Relaxed structures from a DFT study of these cases:
- an O vacancy with added F near the interface of amorphous Al2O3 on amorphous InGaZn4O7
- an O vacancy near the interface of amorphous Al2O3 on amorphous InGaZn4O7

They can include metastable forms and reference structures, such as a clean host or a free molecule. Learned potentials proposed many of the starting structures, and made any amorphous part.

A periodic cell (Al52FGa11In11O154Zn44, charge +1), relaxed in r2SCAN:
273
Lattice="11 0 0 0 11 0 0 0 25.5228" pbc="T T T"
O 2.189 0.279 0.131
Zn 0.515 1.314 0.053
Al 3.601 1.333 0.152
O 5.549 3.725 0.182
Zn 3.637 4.268 0.206
Zn 2.411 6.805 0.165
O 8.685 7.828 0.182
Zn 5.147 8.663 0.313
Al 10.658 4.62 0.436
Ga 6.659 0.5 0.46
O 7.084 9.738 0.455
In 7.579 5.857 0.649
Zn 10.582 7.838 0.695
O 3.249 8.722 0.776
O 3.04 5.589 1.449
O 6.021 7.252 1.384
Zn 8.663 2.233 1.464
O 10.484 1.534 1.814
O 3.952 1.908 1.779
O 6.88 1.309 2.097
O 7.823 3.911 2.07
In 7.787 8.483 2.075
O 10.846 4.514 2.22
O 0.882 7.591 2.219
In 5.779 3.17 2.3
Zn 4.516 6.539 2.378
O 8.583 6.555 2.511
Zn 1.402 5.716 2.583
Zn 2.428 8.848 2.617
Zn 10.764 10.869 2.735
O 9.593 9.335 2.95
Ga 3.061 0.945 3.097
O 1.717 10.625 3.072
Zn 0.34 2.758 3.167
O 4.921 4.88 3.3
In 8.966 4.816 3.625
O 3.844 7.896 3.645
O 6.998 9.596 3.619
Zn 10.557 7.734 3.67
Zn 6.323 0.612 3.853
O 2.158 2.406 3.867
O 4.419 10.976 3.854
O 5.532 2.516 4.381
Zn 5.336 8.936 4.439
O 2 5.466 4.451
In 3.471 3.84 4.637
Ga 8.692 10.033 4.582
O 10.22 3.349 4.729
O 10.325 0.174 4.759
Zn 5.781 5.75 4.817
O 9.974 6.306 5.005
O 0.978 8.393 4.967
Zn 2.655 7.296 5.101
Zn 1.089 10.351 5.103
O 7.712 0.451 5.335
O 7.601 5.014 5.282
O 6.389 7.384 5.559
Zn 4.309 0.47 5.74
In 0.41 4.829 5.725
O 8.97 8.647 5.772
Zn 9.468 1.605 5.873
Ga 8.166 6.87 5.888
O 4.67 4.672 6.079
O 2.442 0.199 6.216
In 6.479 3.247 6.17
O 5.164 9.757 6.195
O 1.855 3.583 6.657
In 10.769 7.979 6.678
O 3.3 7.748 6.857
Zn 6.709 10.82 6.906
O 5.423 1.464 7.03
Zn 1.543 1.665 6.974
O 8.217 2.453 7.139
Zn 5.362 8.156 7.233
O 0.613 6.154 7.418
Zn 2.776 9.587 7.463
O 10.737 1.506 7.576
O 8.784 6.919 7.716
O 0.789 9.428 7.673
Zn 4.695 5.124 7.959
O 6.265 4.047 8.201
Zn 2.372 6.803 8.228
Zn 4.253 1.197 8.548
Zn 9.71 2.878 8.513
Ga 1.986 3.847 8.505
O 5.598 6.771 8.532
O 6.805 9.67 8.456
Zn 0.046 10.896 8.644
Zn 7.005 2.34 8.758
Zn 7.301 5.648 8.823
O 2.603 2.147 8.899
Zn 10.265 5.722 8.898
O 3.877 10.315 8.918
O 3.135 5.126 9.126
In 8.386 8.531 9.132
O 8.803 4.494 9.299
O 0.418 4.017 9.424
O 9.517 10.185 9.721
O 5.694 1.427 9.921
O 2.44 7.724 9.872
O 8.578 2.069 10.071
Zn 5.717 10.263 10.068
O 10.444 7.168 10.186
O 1.185 0.023 10.259
O 7.515 7.105 10.388
Zn 5.503 7.332 10.378
In 2.855 9.652 10.673
Ga 8.563 0.41 10.851
In 2.167 1.748 10.958
Ga 1.079 7.305 10.994
Ga 8.422 3.719 11.052
Zn 3.459 5.156 11.173
O 6.605 3.953 11.312
O 4.767 8.888 11.263
Ga 5.434 2.508 11.362
Zn 0.414 4.45 11.359
Zn 10.811 10.043 11.375
O 7.141 10.463 11.398
O 3.741 3.242 11.588
Zn 8.983 6.959 11.65
O 3.491 0.367 11.81
O 9.598 4.981 11.791
O 4.893 6.198 11.94
O 1.696 5.839 12.048
O 1.187 8.832 12.008
O 9.802 0.459 12.212
O 0.749 2.712 12.161
O 9.348 8.658 12.55
Zn 6.455 5.372 12.697
O 8.44 2.683 12.862
Zn 4.624 7.888 12.975
Zn 7.7 9.553 12.984
O 5.643 1.675 13.136
Ga 10.174 2.05 13.104
Al 4.117 0.599 13.408
O 7.961 6.275 13.578
Zn 10.923 8.588 13.602
Zn 9.622 5.359 13.73
Zn 4.311 3.34 13.901
Al 1.975 6.16 13.975
O 2.975 7.638 14.037
Ga 7.111 2.491 14.1
Zn 1.587 2.773 14.06
O 6.25 8.287 14.095
O 2.796 4.556 14.175
O 0.18 6.716 14.202
O 3.188 1.741 14.282
O 10.508 3.826 14.296
O 6.205 4.155 14.285
O 4.168 10.044 14.321
O 0.135 1.401 14.488
O 7.243 10.515 14.638
O 1.082 9.672 14.708
Al 7.515 7.323 14.938
Al 2.729 9.103 14.984
Al 5.739 9.723 15.195
Al 0.33 0.05 15.476
O 8.936 7.99 15.731
O 7.728 1.864 15.769
O 1.8 6.029 15.943
Al 8.085 0.164 15.993
Al 10.7 3.807 16.009
Al 2.956 4.552 16.037
Al 5.908 4.782 16.015
Al 0.179 6.678 16.012
O 4.647 3.341 16.075
O 1.468 3.377 16.123
O 4.393 5.796 16.13
O 9.75 10.556 16.114
O 6.96 6.349 16.312
O 5.336 0.191 16.438
O 10.024 5.44 16.533
O 6.018 8.764 16.696
O 1.295 0.514 16.827
O 2.833 9.245 16.766
Al 9.696 8.971 16.916
Al 4.913 1.85 16.97
O 7.337 4.111 16.96
O 9.886 2.811 17.132
O 0.242 8.095 17.083
Al 1.684 2.129 17.325
Al 7.991 2.549 17.508
Al 8.441 5.397 17.466
O 3.321 1.563 17.652
Al 3.713 6.229 17.702
Al 2.836 10.825 17.68
O 7.611 10.813 17.697
O 3.063 4.598 17.896
Al 6.475 7.464 17.908
Al 5.936 10.134 17.869
O 6.151 2.236 18.225
Al 1.623 8.553 18.157
O 5.18 6.467 18.616
O 2.591 7.19 18.614
O 9.417 9.271 18.625
O 7.883 6.615 18.661
F 4.386 10.576 18.694
O 1.069 2.857 18.776
O 8.859 1.712 18.931
O 1.819 10.14 18.93
Al 10.206 2.959 19.02
O 9.063 4.374 18.965
O 6.066 8.861 19.149
Al 8.782 10.959 19.182
Al 2.424 3.966 19.387
Al 5.66 3.052 19.708
Al 9.961 8.116 19.878
O 0.729 8.272 19.941
O 1.274 5.181 20.049
O 3.869 3.132 20.074
O 6.483 4.603 20.104
Al 8.27 5.416 20.172
Al 5.311 5.909 20.298
Al 2.18 6.841 20.378
O 9.664 6.531 20.497
Al 0.976 10.133 20.513
O 10.303 10.981 20.484
Al 5.06 8.712 20.628
O 7.743 10.845 20.628
O 3.663 5.646 20.773
O 10.632 2.977 20.853
O 3.302 8.347 21.007
O 1.616 0.732 21.073
O 5.761 2.033 21.112
O 5.882 7.237 21.303
O 9.238 8.787 21.313
Al 6.343 0.45 21.41
Al 0.6 4.342 21.435
O 5.214 10.14 21.616
Al 10.967 1.42 21.678
Al 4.068 2.622 21.836
Al 9.039 10.46 21.854
O 8.279 5.457 22.04
O 2.185 3.651 22.136
O 1.803 6.584 22.154
Al 9.01 7.193 22.154
O 0.849 9.832 22.424
O 9.339 1.181 22.5
Al 3.317 5.328 22.601
Al 2.193 0.314 22.707
O 3.807 1.119 22.746
O 4.7 4.036 22.827
Al 2.911 8.083 22.771
O 10.775 4.745 22.964
O 6.692 0.497 23.147
Al 5.961 7.218 23.188
O 7.678 7.741 23.176
O 0.953 1.551 23.347
O 4.162 6.859 23.256
O 10.399 7.405 23.276
Al 8.94 4.541 23.372
Al 4.947 10.585 23.437
O 7.59 3.307 23.457
O 3.17 9.852 23.541
Al 8.024 1.586 23.595
Al 10.754 9.113 23.646
O 9.12 9.886 23.625
Al 0.763 6.296 23.675
Al 1.637 3.273 23.908
Al 6.039 4.114 24.023
O 5.719 8.921 23.999
O 2.281 5.098 24.14
O 1.831 7.892 24.214
O 6.43 5.803 24.287
Al 7.848 8.918 24.48
O 3.038 2.714 24.827
O 9.084 4.777 25.137
Al 2.136 9.548 25.14
O 4.986 0.362 25.162
O 0.43 3.242 25.248
O 8.158 1.366 25.31
O 0.309 9.516 25.299
O 0.374 6.149 25.479

A periodic cell (Al52FGa11In11O154Zn44, charge +1), relaxed in r2SCAN:
273
Lattice="11 0 0 0 11 0 0 0 25.5228" pbc="T T T"
O 2.12 0.357 0.076
Al 3.567 1.377 0.1
Zn 3.548 4.402 0.103
Zn 0.496 1.375 0.218
O 5.517 4.014 0.206
O 8.495 7.779 0.167
Zn 2.232 6.887 0.295
Al 10.6 4.617 0.374
Zn 5.018 8.651 0.416
Ga 6.585 0.518 0.521
Zn 10.449 7.938 0.536
O 6.938 9.751 0.594
In 7.463 5.828 0.698
O 3.131 8.822 0.793
Zn 8.573 2.308 1.427
O 5.942 7.222 1.441
O 2.94 5.611 1.491
O 3.93 1.917 1.736
O 10.377 1.573 1.848
O 6.836 1.373 2.124
O 7.73 3.967 2.104
O 0.798 7.618 2.128
In 7.704 8.465 2.125
O 10.797 4.492 2.164
In 5.683 3.21 2.307
Zn 4.413 6.526 2.411
Zn 1.299 5.731 2.6
O 8.596 6.594 2.558
Zn 2.314 8.877 2.635
Zn 10.701 10.901 2.789
O 9.514 9.369 2.952
Ga 3.025 0.96 3.07
O 1.653 10.678 3.057
Zn 0.314 2.789 3.173
O 4.862 4.892 3.347
In 8.937 4.827 3.637
Zn 10.466 7.715 3.587
O 3.766 7.925 3.635
O 6.933 9.587 3.671
Zn 6.31 0.608 3.839
O 2.136 2.437 3.825
O 4.396 10.979 3.796
O 5.445 2.501 4.407
Zn 5.226 8.98 4.437
O 1.938 5.466 4.455
Ga 8.646 10.023 4.606
O 10.203 3.371 4.729
In 3.419 3.854 4.681
O 10.291 0.164 4.791
Zn 5.744 5.777 4.843
O 0.935 8.383 4.873
O 9.95 6.312 5.027
Zn 2.604 7.287 5.093
Zn 1.051 10.335 5.181
O 7.669 0.451 5.342
O 7.566 5.022 5.282
O 6.379 7.405 5.574
Zn 4.336 0.595 5.659
In 0.38 4.828 5.758
O 8.948 8.653 5.804
Zn 9.458 1.589 5.881
Ga 8.153 6.87 5.907
O 2.483 0.265 6.141
O 4.662 4.671 6.101
In 6.472 3.257 6.163
O 5.025 9.778 6.209
In 10.777 7.974 6.633
O 1.872 3.581 6.654
O 3.319 7.692 6.831
Zn 6.646 10.798 6.884
O 5.439 1.472 7.033
Zn 1.543 1.66 6.956
O 8.247 2.49 7.104
Zn 5.398 8.154 7.232
Zn 2.929 9.605 7.322
O 0.622 6.172 7.42
O 0.871 9.488 7.473
O 10.759 1.474 7.58
O 8.796 6.894 7.725
Zn 4.739 5.136 7.97
O 6.298 4.035 8.208
Zn 2.388 6.793 8.223
O 6.779 9.609 8.393
Zn 4.27 1.16 8.542
Zn 9.764 2.869 8.493
Ga 2.046 3.811 8.51
O 5.665 6.761 8.531
Zn 0.136 10.838 8.622
Zn 7.052 2.323 8.726
Zn 7.364 5.61 8.822
O 2.63 2.11 8.928
Zn 10.326 5.718 8.938
O 3.899 10.278 8.895
O 3.18 5.101 9.129
In 8.36 8.504 9.125
O 8.871 4.468 9.305
O 0.476 4.005 9.408
O 9.594 10.095 9.646
O 5.754 1.367 9.875
O 2.479 7.652 9.89
O 8.631 2.017 10.009
Zn 5.735 10.223 10.05
O 10.544 7.12 10.255
O 1.204 10.939 10.275
O 7.601 7.05 10.406
Zn 5.595 7.279 10.382
In 2.894 9.582 10.637
Ga 8.628 0.341 10.731
In 2.203 1.666 10.988
Ga 8.528 3.668 11.043
Zn 3.543 5.138 11.148
Ga 1.173 7.219 11.076
O 4.821 8.832 11.231
Ga 5.499 2.455 11.306
O 6.693 3.879 11.287
O 7.269 10.293 11.275
Zn 0.544 4.384 11.354
Zn 10.837 9.912 11.394
O 3.822 3.216 11.605
O 3.576 0.29 11.738
Zn 9.076 6.891 11.681
O 9.743 4.9 11.799
O 4.999 6.136 11.94
O 1.815 5.755 12.11
O 1.28 8.77 12.055
O 9.783 0.35 12.159
O 0.791 2.643 12.155
Zn 6.532 5.262 12.697
O 9.487 8.571 12.653
O 8.555 2.667 12.781
Zn 4.795 7.849 12.945
O 5.752 1.521 12.994
Ga 10.24 1.923 13.046
Zn 7.882 9.601 12.965
Al 4.224 0.523 13.334
O 8.123 6.123 13.475
Zn 0.083 8.501 13.691
Zn 4.24 3.299 13.758
Zn 9.794 5.173 13.752
Ga 7.145 2.411 13.933
O 3.152 7.516 14.012
O 6.468 8.299 14.013
O 3.242 1.661 14.145
Al 2.121 6.066 14.085
Zn 1.579 2.638 14.21
O 6.108 3.979 14.215
O 0.342 6.607 14.329
O 4.353 9.967 14.253
O 0.222 1.19 14.356
O 2.748 4.415 14.352
O 10.606 3.658 14.469
O 7.334 10.586 14.626
Al 7.655 7.194 14.785
O 1.297 9.604 14.75
Al 2.921 9.017 14.883
Al 5.942 9.685 15.146
O 7.929 1.962 15.518
Al 0.413 10.939 15.485
Al 8.364 0.287 15.834
O 9.791 10.274 15.769
O 6.766 6.178 15.882
O 8.866 7.799 15.889
Al 5.902 4.547 15.972
Al 0.331 6.619 16.145
O 4.608 3.099 16.178
Al 10.794 3.643 16.197
Al 3.07 4.242 16.227
O 4.415 5.546 16.222
O 2.007 6.086 16.16
O 1.541 3.155 16.34
O 5.242 0.051 16.534
O 10.215 5.34 16.624
O 5.944 8.639 16.678
O 3.15 8.96 16.66
Al 9.669 8.935 16.926
O 0.844 0.537 16.986
O 7.437 4.084 16.965
O 0.282 8.162 17.048
Al 4.859 1.691 17.222
Al 7.965 2.377 17.394
O 9.807 2.838 17.386
Al 6.351 7.037 17.374
Al 4.659 9.615 17.385
Al 8.657 5.247 17.544
O 8.232 0.552 17.56
Al 1.637 1.873 17.646
Al 3.413 6.238 17.58
Al 1.783 8.718 17.893
O 3.301 1.29 18.008
O 3.022 4.569 18.051
O 6.221 2.249 18.208
O 7.728 6.539 18.338
O 4.998 6.675 18.473
O 2.396 7.257 18.625
O 9.34 9.507 18.592
O 1.856 10.122 18.881
O 1.005 2.863 18.973
O 4.427 9.572 19.076
Al 8.851 0.288 19.242
Al 10.153 3.148 19.22
O 9.253 4.713 19.159
Al 3.282 0.118 19.389
O 8.457 2.246 19.395
Al 2.41 4.052 19.622
Al 6.748 2.948 19.756
F 4.906 0.711 19.872
O 6.546 4.736 20.032
Al 9.838 8.611 20.006
O 1.055 5.299 20.075
Al 8.133 5.716 20.116
Al 5.159 5.899 20.09
O 0.551 8.384 20.149
O 10.517 0.378 20.256
O 3.631 2.997 20.285
Al 1.896 6.964 20.361
O 9.032 7.186 20.394
Al 1.005 10.146 20.506
O 7.651 10.871 20.542
Al 4.669 8.716 20.612
O 3.52 5.636 20.667
O 2.352 0.306 20.867
O 10.48 3.109 21.035
O 5.708 7.307 21.067
O 3.008 8.396 21.076
Al 6.09 0.442 21.171
O 6.121 2.244 21.241
Al 0.454 4.501 21.518
O 9.441 9.265 21.619
Al 10.703 1.496 21.737
O 5.207 9.971 21.7
Al 4.401 2.671 21.77
O 8.337 5.641 22.001
O 1.997 3.928 22.17
O 1.689 6.625 22.188
Al 8.919 7.411 22.163
Al 8.371 10.54 22.225
O 0.785 10.155 22.415
O 9.165 1.19 22.548
Al 3.192 5.359 22.54
Al 2.318 0.377 22.615
O 4.023 1.16 22.706
O 4.652 4.134 22.822
Al 2.804 8.088 22.815
O 6.765 0.373 22.966
O 1.052 1.663 22.985
O 10.642 4.934 23.042
O 7.516 8.048 22.965
O 4.114 6.908 23.14
Al 5.87 7.322 23.053
O 10.311 7.575 23.282
O 7.483 3.466 23.421
Al 8.836 4.708 23.385
Al 4.946 10.562 23.439
Al 10.528 9.372 23.464
O 3.135 9.905 23.544
Al 7.825 1.744 23.552
Al 0.662 6.417 23.699
Al 1.622 3.314 23.831
O 8.873 10.003 23.908
Al 5.966 4.307 24.005
O 5.656 8.915 24.127
O 2.269 5.18 24.212
O 6.48 5.97 24.154
O 1.786 7.926 24.262
Al 7.625 8.918 24.568
O 3.012 2.755 24.775
O 4.979 0.436 25.109
O 0.352 3.211 25.137
Al 2.024 9.611 25.09
O 8.98 4.77 25.176
O 0.2 9.605 25.173
O 7.929 1.515 25.27
O 0.245 6.193 25.467

A periodic cell (Al52FGa11In11O154Zn44, charge +1), relaxed in r2SCAN:
273
Lattice="11 0 0 0 11 0 0 0 25.5228" pbc="T T T"
Al 3.601 1.356 0.058
Zn 3.56 4.398 0.065
O 5.514 3.895 0.176
O 8.549 7.745 0.174
Zn 0.547 1.339 0.252
Al 10.657 4.577 0.38
Zn 2.214 6.972 0.408
Zn 5.073 8.613 0.38
Ga 6.617 0.481 0.539
Zn 10.493 7.88 0.507
O 6.978 9.711 0.573
In 7.537 5.796 0.677
O 3.194 8.838 0.798
O 5.987 7.186 1.421
Zn 8.604 2.272 1.464
O 2.977 5.597 1.451
O 3.946 1.859 1.713
O 10.411 1.543 1.862
O 6.852 1.349 2.134
O 7.752 3.955 2.079
O 0.866 7.59 2.11
In 7.732 8.435 2.128
O 10.834 4.467 2.167
In 5.689 3.189 2.292
Zn 4.448 6.512 2.4
O 8.654 6.571 2.548
Zn 1.346 5.682 2.607
Zn 2.361 8.894 2.66
Zn 10.729 10.873 2.821
O 9.536 9.344 2.953
O 1.673 10.676 3.019
Ga 3.043 0.946 3.073
Zn 0.324 2.764 3.194
O 4.862 4.871 3.334
In 8.938 4.809 3.648
Zn 10.492 7.688 3.566
O 3.791 7.902 3.635
O 6.945 9.578 3.651
O 2.157 2.43 3.817
O 4.398 10.973 3.833
Zn 6.301 0.616 3.871
O 5.476 2.507 4.397
O 1.951 5.458 4.463
Zn 5.26 8.953 4.455
Ga 8.64 10.009 4.602
O 10.194 3.355 4.728
In 3.424 3.836 4.69
O 10.279 0.153 4.8
Zn 5.734 5.752 4.842
O 0.928 8.371 4.866
O 9.957 6.295 5.03
Zn 2.607 7.293 5.095
O 7.562 5.016 5.284
Zn 0.995 10.311 5.289
O 7.667 0.434 5.356
O 6.351 7.386 5.572
Zn 4.308 0.534 5.707
In 0.377 4.817 5.761
O 8.926 8.629 5.788
Zn 9.437 1.577 5.912
Ga 8.125 6.86 5.915
O 4.65 4.664 6.109
O 2.455 0.251 6.186
In 6.455 3.243 6.186
O 5.067 9.763 6.217
In 10.747 7.937 6.621
O 1.852 3.584 6.663
O 3.274 7.73 6.844
Zn 6.655 10.8 6.919
O 5.413 1.463 7.047
Zn 1.541 1.66 7.025
O 8.208 2.468 7.141
Zn 5.368 8.155 7.251
O 0.593 6.159 7.436
O 0.776 9.522 7.43
Zn 2.853 9.607 7.404
O 10.725 1.495 7.587
O 8.763 6.896 7.731
Zn 4.692 5.118 7.99
O 6.259 4.037 8.219
Zn 2.365 6.795 8.232
O 6.775 9.614 8.433
Zn 9.714 2.875 8.53
Ga 1.99 3.843 8.523
O 5.609 6.759 8.539
Zn 4.249 1.19 8.574
Zn 0.061 10.853 8.63
Zn 7.003 2.339 8.78
O 2.587 2.133 8.904
Zn 7.308 5.626 8.85
Zn 10.256 5.725 8.943
O 3.867 10.306 8.927
O 3.129 5.129 9.142
In 8.369 8.508 9.159
O 8.804 4.477 9.331
O 0.41 4.011 9.415
O 9.536 10.148 9.693
O 5.698 1.397 9.935
O 2.364 7.744 9.851
O 8.575 2.048 10.062
Zn 5.71 10.233 10.068
O 10.431 7.164 10.235
O 1.178 10.981 10.247
O 7.534 7.079 10.424
Zn 5.53 7.292 10.391
In 2.856 9.621 10.687
Ga 8.573 0.381 10.815
In 2.15 1.709 10.978
Ga 1.074 7.279 11.04
Ga 8.432 3.687 11.087
Zn 3.468 5.121 11.211
O 4.774 8.852 11.25
O 6.611 3.914 11.336
O 7.189 10.367 11.343
Ga 5.422 2.483 11.379
Zn 0.419 4.41 11.367
Zn 10.804 10.006 11.4
O 3.722 3.202 11.569
Zn 8.986 6.952 11.726
O 3.473 0.324 11.83
O 9.614 4.947 11.823
O 4.939 6.146 11.935
O 1.701 5.789 12.041
O 1.194 8.82 12.04
O 9.781 0.428 12.193
O 0.735 2.678 12.165
Zn 6.476 5.318 12.748
O 9.401 8.641 12.654
O 8.45 2.646 12.862
Zn 4.726 7.842 12.965
Zn 7.756 9.587 13.003
O 5.635 1.632 13.123
Ga 10.183 1.999 13.123
Al 4.119 0.549 13.424
O 8.004 6.23 13.599
Zn 0.018 8.588 13.679
Zn 9.673 5.29 13.769
O 3.013 7.542 13.879
Zn 4.288 3.294 13.979
Al 1.993 6.092 14.001
Ga 7.103 2.45 14.087
Zn 1.574 2.697 14.134
O 6.338 8.302 14.101
O 2.714 4.454 14.223
O 0.213 6.671 14.224
O 3.203 1.677 14.322
O 6.17 4.09 14.315
O 4.232 9.994 14.339
O 0.204 1.26 14.415
O 10.495 3.724 14.376
O 7.212 10.629 14.601
O 1.242 9.623 14.831
Al 2.861 8.926 14.944
Al 7.589 7.305 14.957
Al 5.8 9.727 15.208
Al 0.38 0.001 15.538
O 7.772 1.906 15.746
O 9.055 7.829 15.835
Al 8.161 0.211 15.93
O 9.725 10.427 15.943
Al 5.874 4.765 16.039
O 4.354 5.726 16.009
O 1.82 6.042 15.993
O 4.574 3.268 16.136
Al 10.71 3.777 16.093
Al 2.953 4.465 16.121
Al 0.164 6.716 16.052
O 1.461 3.293 16.233
O 6.87 6.346 16.243
O 5.295 0.144 16.588
O 10.062 5.42 16.575
O 3.18 8.436 16.603
O 6.404 8.879 16.67
O 7.332 4.129 17.016
Al 9.729 8.976 16.962
O 0.912 0.531 17.052
Al 4.797 1.797 17.061
O 0.322 8.198 17.078
O 9.827 2.843 17.234
Al 3.479 6.523 17.389
Al 1.573 2.029 17.477
Al 7.925 2.513 17.532
Al 8.471 5.397 17.505
O 7.752 0.046 17.693
Al 6.399 7.453 17.775
Al 1.907 8.669 17.838
O 3.247 1.558 17.91
O 3.06 4.745 17.913
Al 6.151 10.226 17.87
O 6.105 2.267 18.225
O 4.992 6.619 18.44
O 7.741 6.627 18.589
O 2.401 7.212 18.636
O 9.449 9.432 18.669
O 1.07 2.939 18.901
O 2.166 10.048 18.876
O 8.756 1.91 19.11
Al 10.166 3.091 19.089
O 9.13 4.583 19.062
O 5.881 8.959 19.062
Al 8.942 0.151 19.255
Al 3.139 0.443 19.26
F 4.893 0.209 19.377
Al 2.474 4.187 19.447
Al 5.678 3.109 19.707
O 6.406 4.701 20.039
Al 9.979 8.473 20.046
O 3.873 3.087 20.081
O 1.125 5.283 20.076
Al 8.162 5.611 20.149
Al 5.168 5.967 20.075
O 0.703 8.394 20.167
O 10.636 0.247 20.286
Al 2.009 6.956 20.343
O 9.331 6.962 20.467
Al 1.133 10.118 20.477
O 3.558 5.59 20.643
Al 4.999 8.693 20.582
O 7.75 10.826 20.582
O 2.355 0.458 20.827
O 10.524 3.037 20.929
O 3.277 8.364 21.001
O 5.833 2.111 21.15
Al 6.235 0.438 21.205
O 5.835 7.211 21.172
Al 0.574 4.352 21.436
O 9.51 9.155 21.631
Al 10.738 1.45 21.673
O 5.241 10.062 21.651
Al 4.138 2.667 21.857
O 8.35 5.534 22.028
O 2.204 3.731 22.062
O 1.815 6.631 22.152
Al 9.015 7.285 22.19
Al 8.48 10.476 22.231
O 0.916 10.063 22.399
O 9.24 1.135 22.543
Al 3.277 5.343 22.523
Al 2.3 0.332 22.631
O 3.916 1.156 22.785
O 4.694 4.093 22.818
Al 2.944 8.062 22.768
O 6.84 0.362 22.971
O 1.03 1.633 22.962
O 10.784 4.787 22.978
O 7.619 7.935 23.011
Al 5.96 7.22 23.08
O 4.198 6.835 23.161
O 10.417 7.471 23.287
O 7.546 3.368 23.414
Al 8.942 4.582 23.355
Al 10.618 9.273 23.434
Al 4.98 10.535 23.429
O 3.22 9.841 23.507
Al 7.931 1.667 23.601
Al 0.806 6.343 23.685
Al 1.619 3.275 23.81
O 8.96 9.941 23.899
Al 6.023 4.214 24.002
O 2.26 5.09 24.097
O 5.725 8.882 24.077
O 6.52 5.878 24.201
O 1.916 7.858 24.246
Al 7.694 8.875 24.564
O 3.01 2.748 24.775
Al 2.096 9.56 25.049
O 5.03 0.416 25.085
O 0.381 3.161 25.145
O 9.058 4.731 25.136
O 0.277 9.513 25.137
O 8.011 1.437 25.309
O 2.155 0.326 25.484
O 0.324 6.138 25.45
